Relaxed point defects in HfZr2N4 (Cmcm)

Each is one defect in a periodic cell, named by the atoms that it adds and removes. Nearby atoms may have rearranged, and its site needn't be the most stable one. Unless it was free, the lattice is the bulk crystal's, which may come from another functional.

One N vacancy (Hf14N55Zr28, charge +3), loosely relaxed in r2SCAN:
97
Lattice="0 -10.4323 0 0 0 10.4818 -10.8924 -5.2161 0" pbc="T T T"
N -6.208 -10.408 0.086
N -4.679 -5.195 0.076
Zr -10.888 -11.892 0.718
Zr -7.755 -11.832 0.804
Zr -4.668 -11.79 0.79
Zr -9.336 -6.58 0.795
Zr -6.216 -6.574 0.794
Zr -3.134 -6.617 0.809
Zr -1.549 -1.367 0.797
N -9.356 -13.271 1.292
N -6.226 -13.271 1.298
N -10.89 -8.09 1.261
N -7.803 -8.069 1.293
N -4.668 -8.052 1.295
N -1.531 -8.052 1.296
N -3.091 -2.851 1.295
N -0.003 -5.42 2.465
N -7.807 -10.672 2.608
N -4.645 -10.673 2.63
N -1.556 -10.67 2.629
Hf -6.224 -9.258 2.582
Hf -3.121 -9.236 2.636
N -9.337 -5.453 2.627
N -6.252 -5.455 2.63
N -3.096 -5.457 2.611
Hf -7.786 -4.007 2.649
Hf -4.688 -4.031 2.584
Hf -9.301 -9.192 2.674
Hf -0.006 -9.229 2.659
Hf -1.608 -3.979 2.682
N -0.004 -2.788 3.95
N -6.224 -13.264 3.954
N -9.389 -13.243 4.007
N -7.789 -8.031 3.955
N -4.67 -8.045 3.952
N -1.497 -8.028 4.018
N -3.11 -2.818 3.957
Zr -10.888 -11.662 4.198
Zr -6.199 -6.61 4.445
Zr -7.795 -11.812 4.51
Zr -4.691 -11.822 4.45
Zr -9.348 -6.602 4.455
Zr -3.096 -6.608 4.5
Zr -1.545 -1.385 4.46
N -9.368 -10.37 5.074
N -1.525 -5.15 5.065
N -6.232 -10.439 5.232
N -3.102 -10.399 5.237
N -7.794 -5.179 5.234
N -0.002 -10.399 5.268
N -4.663 -5.233 5.251
Zr -9.201 -14.368 5.987
Zr -1.694 -9.152 5.989
Zr -4.728 -9.058 6.039
Zr -7.805 -9.043 6.002
Zr -0.002 -3.87 6.006
Zr -6.165 -3.843 6.032
Zr -3.088 -3.838 5.997
N -7.775 -12.851 6.514
N -9.343 -7.614 6.522
N -6.242 -7.594 6.521
N -3.117 -7.636 6.515
N -4.653 -2.378 6.521
N -1.553 -2.398 6.523
Hf -6.192 -11.655 7.828
N -10.89 -10.231 7.828
N -1.558 -10.214 7.84
Hf -10.884 -6.44 7.824
Hf -4.685 -6.429 7.821
N -9.33 -4.996 7.838
Hf -3.105 -11.67 7.877
N -7.71 -10.155 7.863
N -4.66 -10.209 7.862
Hf -7.771 -6.446 7.888
N -6.225 -4.991 7.861
N -3.17 -4.936 7.864
Hf -9.245 -11.454 8.281
Hf -1.637 -6.238 8.289
N -10.886 -12.868 9.029
N -7.749 -12.83 9.232
N -9.332 -7.609 9.188
N -6.214 -7.598 9.194
N -3.13 -7.618 9.231
N -4.668 -2.382 9.195
N -1.553 -2.389 9.189
Zr -9.317 -14.345 9.657
Zr -4.67 -9.067 9.707
Zr -1.575 -9.128 9.659
Zr -7.742 -9.027 9.735
Zr -6.224 -3.853 9.708
Zr -3.148 -3.813 9.738
Zr -0.002 -3.779 9.713
N -9.318 -10.552 10.242
N -1.573 -5.337 10.243
N -3.099 -10.449 10.475
N -10.89 -5.228 10.455
N -7.787 -5.244 10.45

One Hf vacancy (Hf13N56Zr28, charge -4), relaxed in r2SCAN:
97
Lattice="0 -10.4323 0 0 0 10.4818 -10.8924 -5.2161 0" pbc="T T T"
N -9.332 -10.447 0.003
N -1.563 -5.233 -0.001
Zr -7.743 -11.795 0.778
Zr -4.636 -11.78 0.789
Zr -9.359 -6.587 0.786
Zr -6.254 -6.564 0.79
Zr -3.147 -6.579 0.781
Zr -1.532 -1.366 0.783
Zr -10.891 -11.931 0.866
N -9.22 -13.229 1.202
N -1.675 -8.013 1.202
N -6.173 -13.229 1.266
N -7.783 -8.058 1.271
N -4.726 -8.012 1.262
N -0.001 -2.859 1.277
N -3.11 -2.843 1.273
N -1.644 -10.845 2.616
N -7.734 -10.639 2.617
N -4.618 -10.63 2.615
Hf -9.307 -9.217 2.625
Hf -6.117 -9.178 2.622
Hf -2.822 -9.235 2.631
N -9.231 -5.625 2.615
N -0.001 -5.467 2.617
N -6.272 -5.415 2.615
N -3.159 -5.422 2.617
Hf -8.066 -4.007 2.63
Hf -4.785 -3.958 2.621
Hf -1.599 -3.996 2.624
N -9.223 -13.218 4.04
N -6.172 -13.217 3.974
N -10.891 -8.065 3.961
N -7.781 -8.049 3.968
N -4.725 -8 3.976
N -1.672 -8.001 4.04
N -3.107 -2.833 3.967
Zr -10.888 -11.921 4.373
Zr -4.632 -11.772 4.446
Zr -6.253 -6.556 4.445
Zr -7.743 -11.782 4.459
Zr -9.354 -6.577 4.451
Zr -3.143 -6.567 4.458
Zr -1.533 -1.359 4.455
N -9.332 -10.43 5.218
N -1.561 -5.218 5.226
N -6.188 -10.417 5.27
N -3.095 -10.416 5.254
N -7.795 -5.206 5.267
N -4.702 -5.198 5.271
N -10.891 -5.305 5.438
Zr -9.333 -14.281 6.007
Zr -1.559 -9.061 6.007
Zr -7.796 -9.043 6.011
Zr -4.68 -9.037 6.018
Zr -0.002 -3.889 6
Zr -6.215 -3.824 6.02
Zr -3.097 -3.828 6.012
N -10.89 -12.815 6.511
N -7.754 -12.794 6.545
N -9.322 -7.629 6.545
N -6.234 -7.586 6.535
N -3.132 -7.578 6.545
N -4.649 -2.37 6.534
N -1.562 -2.413 6.546
Hf -9.312 -11.656 7.867
Hf -6.214 -11.63 7.863
Hf -3.103 -11.645 7.873
N -10.886 -10.222 7.857
N -7.781 -10.197 7.857
N -4.66 -10.179 7.856
N -1.59 -10.18 7.857
Hf -10.884 -6.376 7.855
Hf -7.773 -6.425 7.873
Hf -4.66 -6.416 7.863
Hf -1.562 -6.436 7.864
N -9.296 -4.963 7.858
N -6.219 -4.962 7.856
N -3.102 -4.981 7.857
N -10.889 -12.819 9.212
N -7.754 -12.795 9.178
N -9.325 -7.637 9.175
N -6.235 -7.594 9.185
N -3.132 -7.58 9.177
N -4.653 -2.376 9.187
N -1.564 -2.42 9.175
Zr -9.335 -14.289 9.713
Zr -7.799 -9.055 9.71
Zr -1.562 -9.068 9.71
Zr -4.681 -9.043 9.696
Zr -0.003 -3.894 9.719
Zr -6.217 -3.831 9.694
Zr -3.097 -3.839 9.71
N 0 -0.092 10.281
N -6.19 -10.429 10.435
N -3.098 -10.441 10.435
N -7.794 -5.23 10.421
N -4.702 -5.211 10.434

One Zr vacancy (Hf14N56Zr27, charge -4), relaxed in r2SCAN:
97
Lattice="0 -10.4323 0 0 0 10.4818 -10.8924 -5.2161 0" pbc="T T T"
N -6.221 -10.303 0.136
N -0.004 -10.28 0.138
N -4.682 -5.118 0.069
N -1.67 -4.968 0.243
N -9.234 -10.179 0.253
Zr -9.301 -6.543 0.727
Zr -1.591 -1.326 0.729
Zr -7.99 -11.786 0.815
Zr -4.755 -11.765 0.756
Zr -2.912 -6.572 0.814
Zr -6.137 -6.547 0.758
N -9.174 -13.434 1.269
N -6.244 -13.248 1.279
N -1.732 -8.224 1.266
N -4.656 -8.026 1.276
N -7.746 -7.948 1.262
N -0.008 -2.774 1.256
N -3.161 -2.742 1.266
Hf -0.005 -9.159 2.29
Hf -9.358 -9.275 2.424
Hf -1.557 -4.057 2.42
Hf -6.216 -9.217 2.503
Hf -4.689 -3.978 2.541
N -4.679 -10.667 2.63
N -1.553 -10.691 2.613
N -9.345 -5.476 2.613
N -6.216 -5.447 2.623
N -7.779 -10.676 2.66
Hf -3.087 -9.205 2.671
N -3.13 -5.458 2.655
Hf -7.815 -3.987 2.666
N -0.008 -5.345 2.772
N -9.323 -13.268 3.92
N -7.754 -8.082 3.948
N -1.574 -8.05 3.919
N -6.221 -13.272 3.954
N -4.672 -8.058 3.953
N -3.148 -2.865 3.952
N -0.003 -2.828 3.963
Zr -9.347 -6.654 4.392
Zr -6.232 -6.626 4.433
Zr -0.002 -6.649 4.375
Zr -1.55 -1.438 4.394
Zr -7.778 -11.804 4.501
Zr -4.663 -11.827 4.45
Zr -3.118 -6.586 4.499
N -3.118 -10.439 5.2
N -7.777 -5.227 5.195
N -4.67 -5.279 5.337
N -0.003 -0.106 5.339
N -6.227 -10.505 5.356
N -9.321 -10.55 5.453
N -1.574 -5.338 5.456
Zr -9.356 -14.361 5.986
Zr -4.672 -9.087 6.015
Zr -1.548 -9.143 5.99
Zr -6.233 -3.886 6.002
Zr -0.004 -3.916 6.025
Zr -7.788 -9.048 6.073
Zr -3.116 -3.829 6.07
N -10.889 -12.875 6.426
N -7.778 -12.871 6.509
N -3.113 -7.653 6.51
N -9.341 -7.639 6.523
N -6.215 -7.615 6.526
N -4.675 -2.4 6.528
N -1.55 -2.424 6.523
Hf -9.342 -11.654 7.7
Hf -1.547 -6.435 7.696
Hf -6.215 -11.645 7.787
Hf -10.891 -6.494 7.796
Hf -4.674 -6.421 7.815
N -7.776 -10.188 7.902
N -4.687 -10.174 7.87
N -1.541 -10.203 7.86
N -9.355 -4.989 7.857
N -6.212 -4.957 7.864
N -3.114 -4.97 7.895
N 0.001 -4.99 7.913
Hf -3.099 -11.587 7.987
Hf -7.791 -6.368 7.983
N -0.001 -7.627 8.997
N -7.813 -12.728 9.183
N -9.358 -7.581 9.193
N -6.163 -7.56 9.184
N -3.087 -7.516 9.182
N -1.544 -2.36 9.195
N -4.741 -2.336 9.185
Zr -9.38 -14.158 9.692
Zr -7.762 -9.031 9.725
Zr -4.636 -9.019 9.725
Zr -1.511 -8.934 9.687
Zr -6.258 -3.799 9.72
Zr -3.133 -3.819 9.721
Zr 0 -3.976 9.858
N -3.137 -10.496 10.309
N -7.772 -5.273 10.305

One interstitial N atom (Hf14N57Zr28, charge +1), loosely relaxed in r2SCAN:
99
Lattice="0 -10.4323 0 0 0 10.4818 -10.8924 -5.2161 0" pbc="T T T"
N -6.218 -10.433 0.128
Zr -4.628 -11.978 0.702
Zr -10.889 -11.883 0.776
Zr -7.806 -11.942 0.757
Zr -3.092 -6.687 0.813
Zr -9.4 -6.601 0.805
Zr -6.194 -6.591 0.826
Zr -1.568 -1.442 0.793
N -9.344 -13.333 1.318
N -6.221 -13.321 1.277
N -4.643 -8.138 1.262
N -1.548 -8.102 1.325
N -3.114 -2.908 1.311
N -0.031 -2.886 1.324
N -7.865 -7.999 1.524
Hf -6.096 -9.608 2.094
N -4.555 -10.803 2.587
N -7.823 -10.743 2.565
N -1.552 -10.671 2.597
N -9.349 -5.457 2.607
N -3.127 -5.451 2.589
N -0.041 -5.471 2.597
N -6.226 -5.368 2.57
Hf -0.012 -9.208 2.711
Hf -4.666 -3.973 2.738
Hf -1.587 -3.997 2.73
Hf -9.415 -9.317 2.808
N -7.157 -8.006 2.806
Hf -7.802 -3.989 2.751
Hf -3.103 -9.239 2.857
N -9.358 -13.208 3.989
N -6.237 -13.195 3.967
N -4.562 -7.977 4.046
N -1.538 -7.998 3.993
N -7.951 -7.931 3.96
N -3.126 -2.79 3.992
N -0.063 -2.773 3.996
Zr -6.208 -6.579 4.319
Zr -4.691 -11.756 4.509
Zr -7.785 -11.734 4.469
Zr -9.427 -6.455 4.503
Zr -3.112 -6.506 4.486
Zr -0.02 -6.55 4.486
Zr -1.591 -1.31 4.466
N -9.341 -10.267 5.021
N -3.123 -10.289 5.077
N -0.034 -10.305 5.141
N -7.798 -5.084 5.069
N -4.688 -5.11 5.066
N -1.55 -5.103 5.149
N -6.244 -10.441 5.367
Zr -9.344 -14.185 6.033
Zr -4.683 -8.966 5.998
Zr -1.571 -8.992 6.047
Zr -6.248 -3.873 5.956
Zr -3.129 -3.763 6.029
Zr -0.024 -3.786 6.016
Zr -7.79 -9.006 6.066
N -7.797 -12.775 6.531
N -6.253 -7.561 6.519
N -4.687 -2.367 6.525
N -9.337 -7.553 6.557
N -3.104 -7.542 6.588
N 0 -7.537 6.57
N -1.568 -2.336 6.567
Hf -6.206 -11.66 7.714
N -10.879 -10.19 7.837
N -4.677 -10.204 7.842
N -1.536 -10.198 7.837
N -9.342 -4.992 7.828
N -6.229 -4.996 7.808
N -3.127 -4.986 7.828
N -7.784 -10.184 7.859
Hf -0.008 -1.225 7.947
Hf -9.351 -11.652 8.018
Hf -3.105 -11.618 8.038
Hf -7.779 -6.431 7.979
Hf -4.664 -6.429 7.968
Hf -1.55 -6.42 7.963
N -10.888 -12.879 9.228
N -7.779 -12.866 9.197
N -6.25 -7.663 9.243
N -3.105 -7.667 9.228
N -1.544 -2.458 9.23
N -4.675 -2.449 9.186
N -9.303 -7.678 9.263
Zr -6.234 -3.902 9.643
Zr -9.335 -14.372 9.679
Zr -7.787 -9.153 9.651
Zr -4.64 -9.109 9.665
Zr -1.551 -9.129 9.704
Zr -3.097 -3.967 9.682
Zr -0.003 -3.909 9.721
N -3.102 -10.605 10.246
N -9.341 -10.565 10.332
N -4.689 -5.365 10.324
N -1.56 -5.357 10.332
N -7.786 -5.346 10.329
N -0.005 -0.108 10.381

One interstitial N atom (Hf14N57Zr28, charge +3), loosely relaxed in r2SCAN:
99
Lattice="0 -10.4323 0 0 0 10.4818 -10.8924 -5.2161 0" pbc="T T T"
N -0.025 -10.339 0.085
N -4.694 -5.157 0.145
N -1.557 -5.136 0.056
N -3.117 -10.307 0.151
N -9.324 -10.248 0.234
N -7.787 -5.118 0.176
Zr -4.68 -11.786 0.734
Zr -0.003 -6.568 0.741
Zr -9.449 -6.432 0.7
Zr -7.777 -11.734 0.799
Zr -3.074 -6.525 0.76
Zr -1.594 -1.336 0.776
Zr -6.116 -6.58 0.851
N -4.58 -8.003 1.217
N -1.528 -8.014 1.242
N -0.07 -2.793 1.243
N -9.355 -13.219 1.25
N -6.231 -13.214 1.283
N -3.128 -2.814 1.256
N -7.979 -7.963 1.366
Hf -3.058 -9.25 2.39
Hf -10.885 -14.428 2.545
Hf -9.515 -9.34 2.457
N -7.305 -7.876 2.47
Hf -7.796 -4.025 2.482
Hf -4.692 -3.989 2.533
Hf -1.63 -3.993 2.525
N -1.537 -10.676 2.641
N -9.334 -5.478 2.626
N -3.136 -5.458 2.647
N -0.091 -5.499 2.637
N -4.534 -10.8 2.652
N -7.799 -10.665 2.657
N -6.228 -5.426 2.67
Hf -6.015 -9.55 3.079
N -7.913 -8.004 3.641
N -9.341 -13.323 3.923
N -1.547 -8.101 3.922
N -3.123 -2.903 3.94
N -0.045 -2.882 3.932
N -6.215 -13.321 3.972
N -4.661 -8.093 3.99
Zr -7.8 -11.906 4.426
Zr -3.078 -6.683 4.419
Zr -1.585 -1.439 4.445
Zr -4.64 -11.958 4.537
Zr -10.883 -11.878 4.467
Zr -9.44 -6.574 4.474
Zr -6.147 -6.522 4.527
N -6.209 -10.38 5.029
N -9.33 -10.535 5.341
N -0.002 -0.099 5.315
N -7.786 -5.352 5.398
N -4.684 -5.34 5.392
N -1.562 -5.348 5.389
N -3.103 -10.593 5.465
Zr -9.329 -14.337 6.04
Zr -4.646 -9.1 6.042
Zr -1.565 -9.119 6.014
Zr -3.089 -3.95 6.041
Zr -0.007 -3.902 5.989
Zr -7.785 -9.16 6.081
Zr -6.24 -3.839 6.104
N -9.293 -7.684 6.448
N -10.883 -12.876 6.497
N -7.785 -12.848 6.511
N -6.25 -7.663 6.5
N -3.107 -7.667 6.498
N -1.543 -2.451 6.499
N -4.677 -2.438 6.542
Hf -9.362 -11.661 7.71
Hf -3.101 -11.622 7.686
Hf -7.786 -6.42 7.736
Hf -4.67 -6.425 7.776
Hf -1.556 -6.412 7.766
Hf -0.01 -1.226 7.786
N -10.868 -10.202 7.882
N -7.783 -10.192 7.858
N -4.681 -10.208 7.873
N -1.533 -10.204 7.879
N -9.347 -4.988 7.887
N -6.231 -4.992 7.917
N -3.135 -4.993 7.891
Hf -6.191 -11.658 8.046
N -3.105 -7.564 9.147
N -10.879 -12.768 9.154
N -7.792 -12.791 9.207
N -9.33 -7.567 9.169
N -6.251 -7.573 9.228
N -4.688 -2.382 9.212
N -1.569 -2.346 9.162
Zr -7.776 -9.035 9.607
Zr -9.333 -14.171 9.673
Zr -4.671 -8.998 9.712
Zr -1.572 -9.005 9.662
Zr -3.11 -3.776 9.68
Zr -0.018 -3.791 9.705
Zr -6.245 -3.874 9.765
N -6.24 -10.465 10.34

One interstitial N atom (Hf14N57Zr28, charge -1), loosely relaxed in r2SCAN:
99
Lattice="0 -10.4323 0 0 0 10.4818 -10.8924 -5.2161 0" pbc="T T T"
N -1.554 -5.246 0.034
N -7.768 -5.189 0.083
N -9.084 -9.922 0.474
Zr -7.8 -11.738 0.73
Zr -4.665 -11.835 0.769
Zr -9.303 -6.603 0.797
Zr -6.203 -6.619 0.808
Zr -3.11 -6.617 0.797
Zr -1.534 -1.402 0.763
Zr -0.022 -6.673 0.864
N -9.335 -13.303 1.321
N -6.231 -13.246 1.288
N -4.648 -8.082 1.316
N -1.566 -8.107 1.307
N -3.106 -2.847 1.312
N -0.016 -2.814 1.334
N -7.715 -7.985 1.364
Hf -7.766 -3.984 2.53
N -4.646 -10.662 2.6
N -1.546 -10.673 2.604
Hf -9.318 -9.256 2.633
N -9.307 -5.457 2.629
N 0.001 -5.461 2.641
N -6.208 -5.429 2.637
N -3.11 -5.449 2.628
N -7.716 -10.679 2.65
Hf -6.205 -9.205 2.721
Hf -3.09 -9.219 2.709
Hf -4.654 -3.992 2.677
Hf -1.547 -3.997 2.657
Hf -10.863 -14.476 2.773
N -9.312 -13.244 3.977
N -6.205 -13.248 3.966
N -10.889 -8.022 3.972
N -7.756 -8.018 3.984
N -4.657 -8.001 3.982
N -1.546 -8.001 3.983
N -3.099 -2.807 3.973
Zr -10.872 -11.758 4.501
Zr -7.758 -11.815 4.45
Zr -4.645 -11.757 4.451
Zr -9.313 -6.584 4.465
Zr -6.202 -6.535 4.483
Zr -3.096 -6.537 4.479
Zr -1.543 -1.343 4.451
N -10.872 -15.552 5.086
N -6.196 -10.361 5.148
N -3.096 -10.345 5.123
N -9.318 -10.398 5.23
N -4.651 -5.154 5.213
N -1.548 -5.163 5.202
N -7.767 -5.242 5.361
Zr -9.323 -14.252 6.029
Zr -7.759 -9.056 5.991
Zr -4.655 -9.018 6.022
Zr -1.539 -9.038 6.016
Zr 0 -3.789 6.046
Zr -6.204 -3.799 6.055
Zr -3.096 -3.799 6.053
N -10.886 -12.797 6.531
N -7.76 -12.795 6.537
N -9.328 -7.583 6.523
N -6.199 -7.585 6.54
N -3.088 -7.583 6.552
N -4.65 -2.346 6.56
N -1.543 -2.343 6.557
N -7.747 -10.186 7.826
N -4.638 -10.188 7.838
N -1.537 -10.203 7.835
Hf -7.772 -6.385 7.759
N -0.028 -4.964 7.828
Hf -9.323 -11.602 7.862
Hf -4.653 -6.422 7.936
Hf -1.545 -6.448 7.888
N -9.333 -4.965 7.852
N -6.2 -4.969 7.869
N -3.095 -4.98 7.864
Hf -6.198 -11.646 7.955
Hf -3.091 -11.636 7.97
Hf -10.867 -6.434 8.001
N -7.735 -12.864 9.18
N -0.035 -7.686 9.16
N -9.3 -7.581 9.18
N -6.181 -7.579 9.217
N -3.097 -7.616 9.216
N -4.642 -2.42 9.221
N -1.512 -2.441 9.232
Zr -7.732 -9.006 9.619
Zr -9.33 -14.278 9.701
Zr -4.64 -9.102 9.703
Zr -1.536 -9.093 9.699
Zr -6.214 -3.874 9.74
Zr -3.079 -3.891 9.73
Zr -10.845 -9.148 9.764
N -9.541 -10.95 10.025
N -6.197 -10.51 10.332
N -3.11 -10.526 10.348
N -10.873 -5.303 10.362
N -4.639 -5.254 10.451

One interstitial N atom (Hf14N57Zr28, charge +2, atomic moments summing to 0.8 μB), loosely relaxed in r2SCAN:
99
Lattice="0 -10.4323 0 0 0 10.4818 -10.8924 -5.2161 0" pbc="T T T"
N -6.214 -10.41 0.165
Zr -4.634 -11.973 0.705
Zr -10.888 -11.888 0.778
Zr -7.805 -11.935 0.782
Zr -3.084 -6.688 0.817
Zr -9.425 -6.588 0.793
Zr -6.171 -6.556 0.764
Zr -1.577 -1.448 0.793
N -9.344 -13.333 1.322
N -6.219 -13.325 1.277
N -4.66 -8.117 1.254
N -1.551 -8.105 1.326
N -3.118 -2.909 1.309
N -0.035 -2.889 1.321
N -7.891 -8.019 1.535
Hf -6.065 -9.581 2.117
N -4.549 -10.798 2.585
N -7.809 -10.711 2.571
N -1.547 -10.673 2.599
N -9.342 -5.464 2.61
N -3.13 -5.455 2.591
N -0.059 -5.483 2.598
N -6.221 -5.399 2.57
Hf -0.006 -9.215 2.722
Hf -4.675 -3.984 2.725
Hf -1.604 -3.999 2.731
Hf -9.455 -9.325 2.789
N -7.224 -7.947 2.783
Hf -7.796 -4.012 2.753
Hf -3.085 -9.247 2.856
N -7.976 -7.94 3.92
N -9.355 -13.208 3.993
N -6.236 -13.202 3.962
N -4.568 -7.979 4.035
N -1.533 -7.998 3.999
N -3.128 -2.797 3.991
N -0.063 -2.781 3.997
Zr -6.159 -6.579 4.353
Zr -4.687 -11.768 4.508
Zr -7.779 -11.733 4.456
Zr -3.091 -6.514 4.484
Zr -0.01 -6.549 4.493
Zr -9.437 -6.436 4.526
Zr -1.585 -1.32 4.465
N -9.332 -10.256 5.015
N -3.12 -10.293 5.071
N -0.034 -10.305 5.127
N -7.79 -5.099 5.065
N -4.694 -5.131 5.074
N -1.554 -5.108 5.154
N -6.244 -10.441 5.362
Zr -9.338 -14.164 6.044
Zr -4.673 -8.981 6.002
Zr -6.244 -3.865 5.957
Zr -3.116 -3.766 6.034
Zr -0.019 -3.78 6.019
Zr -7.783 -9.031 6.09
Zr -1.571 -8.99 6.054
N -7.789 -12.783 6.526
N -6.253 -7.567 6.508
N -4.688 -2.374 6.518
N -10.889 -12.757 6.572
N -9.332 -7.555 6.555
N -3.107 -7.55 6.585
N -1.569 -2.339 6.569
Hf -6.196 -11.659 7.708
N -10.876 -10.194 7.839
N -4.676 -10.207 7.843
N -1.534 -10.199 7.838
N -9.344 -4.989 7.827
N -6.231 -4.996 7.804
N -3.133 -4.987 7.828
N -7.78 -10.189 7.863
Hf -9.356 -11.649 8.025
Hf -3.096 -11.619 8.04
Hf -7.78 -6.429 7.976
Hf -4.668 -6.426 7.958
Hf -1.558 -6.413 7.966
Hf -0.004 -1.224 7.956
N -10.886 -12.878 9.229
N -7.777 -12.859 9.203
N -6.254 -7.665 9.232
N -3.105 -7.667 9.227
N -1.543 -2.459 9.232
N -4.681 -2.443 9.183
N -9.301 -7.68 9.266
Zr -6.238 -3.88 9.63
Zr -9.335 -14.357 9.674
Zr -7.794 -9.153 9.65
Zr -4.638 -9.108 9.669
Zr -1.557 -9.127 9.703
Zr -3.095 -3.96 9.679
Zr -0.003 -3.916 9.729
N -3.101 -10.602 10.249
N -9.337 -10.564 10.343
N -4.689 -5.356 10.325
N -1.566 -5.359 10.324
N -7.789 -5.347 10.332
N -0.004 -0.113 10.376

One interstitial Hf atom (Hf15N56Zr28, charge +4), loosely relaxed in r2SCAN:
99
Lattice="0 -10.4323 0 0 0 10.4818 -10.8924 -5.2161 0" pbc="T T T"
Zr -9.483 -6.747 0.396
Zr -6.073 -6.744 0.402
Zr -7.775 -11.784 0.715
Zr -10.886 -11.881 0.766
Zr -4.67 -11.885 0.772
Zr -3.067 -6.664 0.793
Zr -1.592 -1.456 0.798
N -7.779 -8.106 1.196
N -9.318 -13.289 1.304
N -6.248 -13.291 1.303
N -4.651 -8.104 1.274
N -1.533 -8.106 1.305
N -3.137 -2.887 1.306
N -0.014 -2.887 1.274
N -4.661 -10.677 2.574
N -1.539 -10.654 2.573
N -7.78 -10.649 2.569
Hf -7.787 -6.602 2.552
N -0.012 -5.46 2.575
N -9.297 -5.374 2.644
N -6.272 -5.381 2.644
N -3.135 -5.44 2.574
Hf -7.782 -14.122 2.681
Hf -3.094 -9.226 2.718
Hf -0.014 -9.194 2.733
Hf -4.659 -3.986 2.746
Hf -1.578 -4.015 2.719
Hf -9.412 -9.279 2.781
Hf -6.149 -9.273 2.781
N -9.317 -13.184 3.988
N -6.254 -13.184 3.991
N -4.666 -7.961 3.995
N -1.546 -7.984 3.963
N -3.134 -2.762 3.966
N -0.011 -2.743 3.994
N -7.785 -7.911 4.05
Zr -3.076 -6.519 4.435
Zr -1.584 -1.306 4.428
Zr -7.776 -11.67 4.476
Zr -4.66 -11.734 4.459
Zr 0 -6.525 4.461
Zr -9.458 -6.505 4.812
Zr -6.098 -6.505 4.808
N -9.341 -10.25 5.004
N -6.222 -10.25 5.008
N -3.113 -10.296 5.074
N -0.025 -10.286 5.124
N -4.643 -5.063 5.107
N -1.555 -5.075 5.06
N -7.782 -5.186 5.397
Zr -7.777 -9.028 6.047
Zr -4.618 -9.018 6.017
Zr -1.549 -8.985 6.027
Zr -3.118 -3.763 6.027
Zr -0.045 -3.806 6.016
Zr -9.324 -14.142 6.065
Zr -6.234 -3.707 6.065
N -3.107 -7.539 6.542
N -0.008 -7.529 6.547
N -4.662 -2.312 6.548
N -1.562 -2.327 6.54
N -7.781 -12.729 6.559
N -9.349 -7.605 6.57
N -6.213 -7.6 6.572
N -10.89 -10.215 7.794
N -7.781 -10.219 7.778
N -4.668 -10.213 7.796
N -1.572 -10.189 7.819
N -9.379 -4.959 7.833
N -6.176 -4.957 7.831
N -3.09 -4.972 7.816
Hf -7.773 -6.308 7.85
Hf -0.053 -1.197 7.944
Hf -3.107 -11.655 7.951
Hf -9.347 -11.649 7.999
Hf -6.205 -11.646 8.002
Hf -4.606 -6.413 7.95
Hf -1.552 -6.444 7.951
N -9.357 -7.718 9.113
N -6.197 -7.718 9.116
N -10.877 -12.884 9.218
N -7.776 -12.895 9.213
N -3.085 -7.659 9.203
N -4.674 -2.45 9.218
N -1.574 -2.443 9.203
Zr -7.78 -9.164 9.58
Zr -4.608 -9.187 9.644
Zr -0.058 -3.972 9.639
Zr -9.328 -14.321 9.708
Zr -1.552 -9.119 9.689
Zr -6.234 -3.887 9.708
Zr -3.118 -3.899 9.684
N -9.335 -10.576 10.258
N -6.228 -10.576 10.252
N -3.115 -10.564 10.328
N -7.779 -5.376 10.304
N -4.639 -5.36 10.292
N -1.552 -5.343 10.331
N -0.025 -0.14 10.295
